Relaxed surfaces of VCu3O4 (I-42m)

Miller indices refer to the conventional cell with roughly a = 4.5 Å, c = 8.9 Å. A slab's termination, or an adsorbate's site, needn't be the most stable one. Unless it was free, the lattice is the bulk crystal's, which may come from another functional.

A (110) slab (12 Cu, 16 O and 4 V atoms), relaxed in r2SCAN+rVV10+U with the first 12 atoms held:
32
Lattice="5.5132 0 0 -1.7545 5.2266 0 0 0 27.4355" pbc="T T F"
Cu 0 0 12.108
O 0.235 2.044 12.108
V 1.879 2.613 12.108
O 1.896 4.354 12.108
O 2.693 2.028 13.531
Cu 2.757 0 13.718
Cu -0.877 2.613 13.718
O -0.941 4.641 13.905
V 0 0 15.327
O 0.017 1.74 15.327
Cu 1.879 2.613 15.327
O 2.114 4.657 15.327
O -1.296 4.585 7.31
Cu -0.579 3.029 7.848
O 0.211 1.705 8.814
V 3.658 5.201 8.783
O 1.986 4.865 8.915
Cu 1.635 3.011 9.177
O -1.06 4.647 10.255
Cu -0.846 2.646 10.488
Cu 0.849 5.205 10.588
O 2.706 2.033 10.69
O -0.928 4.646 16.746
Cu 4.483 2.591 16.847
Cu 2.788 0.033 16.948
O 2.574 2.034 17.181
Cu 5.268 0.398 18.258
O 0.107 2.251 18.52
O 2.091 4.319 18.621
V 1.779 2.587 18.652
Cu 3.055 0.415 19.588
O 2.338 1.972 20.125

A (110) slab (12 Cu, 16 O and 4 V atoms), relaxed in r2SCAN+rVV10+U with the first 12 atoms held:
32
Lattice="5.5132 0 0 -1.7545 5.2266 0 0 0 27.2487" pbc="T T F"
Cu 0 0 12.108
O 0.235 2.044 12.108
V 1.879 2.613 12.108
O 1.896 4.354 12.108
O 2.693 2.028 13.531
Cu 2.757 0 13.718
Cu -0.877 2.613 13.718
O -0.941 4.641 13.905
V 0 0 15.327
O 0.017 1.74 15.327
Cu 1.879 2.613 15.327
O 2.114 4.657 15.327
O -0.523 4.341 7.602
Cu 2.895 0.316 7.777
Cu 4.381 2.381 7.777
O 0.358 1.538 8.822
Cu 2.171 2.403 8.775
O 2.415 4.398 8.822
V -1.432 4.995 8.896
Cu 3.04 0.024 10.342
Cu 4.703 2.336 10.342
O -0.726 4.487 10.388
O 2.754 1.984 10.765
O -0.902 4.613 16.671
O 2.792 1.957 16.969
Cu -0.755 2.691 17.094
Cu 0.967 5.086 17.094
O 0.378 1.947 18.546
V 2.033 2.503 18.502
O 2.033 4.249 18.546
Cu 4.579 0.672 19.001
O 2.993 1.813 19.65

A (112) slab (12 Cu, 16 O and 4 V atoms), relaxed in r2SCAN+rVV10+U with the first 12 atoms held:
32
Lattice="5.5132 0 0 0 6.4377 0 0 0 24.7254" pbc="T T F"
V 1.755 0 10.479
Cu 4.511 1.609 10.479
Cu 1.755 3.219 10.479
Cu 4.511 4.828 10.479
O 1.738 0 12.219
O 4.575 1.796 12.507
O 1.52 3.219 12.522
O 4.575 4.642 12.507
Cu 5.388 0 13.092
Cu 2.632 1.609 13.092
V 5.388 3.219 13.092
Cu 2.632 4.828 13.092
O 3.06 1.814 7.173
O 3.06 4.624 7.173
Cu 3.098 0 7.35
O 5.502 3.219 7.352
V 3.862 3.219 7.806
Cu 1.286 1.879 8.005
Cu 1.286 4.559 8.005
O 3.694 3.219 9.543
O 0.927 1.425 9.89
O 0.927 5.012 9.89
O 3.386 0 9.954
O 5.315 3.219 14.838
O 5.505 0 15.18
O 2.936 1.38 15.208
O 2.936 5.057 15.208
Cu 1.022 1.739 15.278
Cu 3.118 3.219 15.343
Cu 1.022 4.698 15.278
V 3.863 0 15.851
O 3.922 0 17.436

A (213) slab (21 Cu, 28 O and 7 V atoms), relaxed in r2SCAN+rVV10+U with the first 22 atoms held:
56
Lattice="5.5132 0 0 1.8793 10.004 0 0 0 27.2666" pbc="T T F"
O 6.454 6.375 11.387
V 1.755 4.849 11.58
O 3.617 8.184 11.578
Cu 4.511 6.402 12
O 6.454 9.843 12.325
Cu 1.755 7.956 12.421
O 1.52 1.208 12.712
Cu 4.511 9.51 12.841
O 4.575 2.585 13.068
V 5.388 1.059 13.262
O 1.738 4.394 13.26
Cu 2.632 2.613 13.682
O 4.575 6.053 14.007
Cu 5.388 4.166 14.102
O 1.52 7.422 14.393
Cu 2.632 5.72 14.523
O 4.575 8.799 14.75
O 5.372 0.605 14.941
V 5.388 7.273 14.943
Cu 2.632 8.827 15.364
O 2.695 2.263 15.688
Cu 3.509 0.376 15.784
O 3.188 1.163 7.33
O 5.55 2.549 7.706
Cu 1.387 1.202 7.924
O 3.093 3.914 7.997
V 3.922 2.376 8.201
Cu 3.052 5.65 8.519
Cu 1.307 3.649 8.736
O 2.935 7.434 8.875
O 5.35 8.702 9.421
Cu 6.671 7.325 9.638
O 1.089 0.171 9.69
O 3.862 1.894 9.922
V 3.72 8.62 9.872
Cu 4.676 0.053 10.215
Cu 1.986 1.796 10.661
O 0.927 3.603 10.697
Cu 4.439 3.36 11.14
O 3.389 5.02 11.102
O 5.285 3.456 16.052
Cu 0.81 1.556 16.425
O 2.864 4.987 16.442
Cu 6.406 5.015 16.488
V 3.639 3.423 16.597
O 5.354 6.746 16.629
Cu 3.249 6.744 17.119
Cu 6.612 7.991 17.453
O 5.296 9.562 17.74
O 2.803 8.191 18.222
Cu 4.351 1.174 18.268
O 3.749 3.106 18.312
O 0.819 1.032 18.407
Cu 2.116 2.314 18.608
V 3.781 9.573 18.689
O 4.15 9.485 20.231

A (101) slab (18 Cu, 24 O and 6 V atoms), relaxed in r2SCAN+rVV10+U with the first 18 atoms held:
48
Lattice="5.5132 0 0 -1.7545 8.2922 0 0 0 26.733" pbc="T T F"
Cu 3.634 3.351 11.338
Cu 0 7.497 11.338
O 0.941 0.968 12.015
O 2.82 5.114 12.015
Cu 4.511 0.454 12.352
Cu 0.877 4.6 12.352
O 3.399 2.063 12.924
O -0.235 6.209 12.924
V 1.755 1.704 13.367
V 3.634 5.85 13.367
O 0.941 3.177 13.809
O 2.82 7.323 13.809
Cu 4.511 2.953 14.381
Cu 0.877 7.099 14.381
O 1.738 0.607 14.718
O 3.617 4.753 14.718
Cu 5.388 0.057 15.395
Cu 1.755 4.203 15.395
O 2.61 0.13 7.999
O -0.692 4.221 7.953
Cu 1.659 6.756 8.03
O 5.11 1.218 8.713
Cu 3.169 3.661 8.664
O 1.806 5.084 8.81
Cu -1.124 7.933 8.827
V 3.523 0.834 9.289
V 0.109 4.819 9.276
O 2.648 2.238 9.845
O -0.676 6.323 9.759
Cu 0.645 1.855 10.251
Cu 2.847 6.307 10.303
O 0.034 3.774 10.675
O 1.848 8.036 10.676
O 4.53 1.776 16.046
O 0.946 5.996 16.113
Cu 2.639 1.102 16.426
Cu -0.949 5.264 16.469
O 1.514 2.779 16.873
O 3.434 6.953 16.94
V -0.12 2.398 17.431
V 1.795 6.717 17.482
Cu -0.758 7.944 17.933
O 4.418 3.801 18.025
O 1.121 8.203 17.989
Cu 2.453 3.974 18.064
O 0.008 1.254 18.601
Cu 0.205 4.877 18.76
O 1.861 5.68 18.9
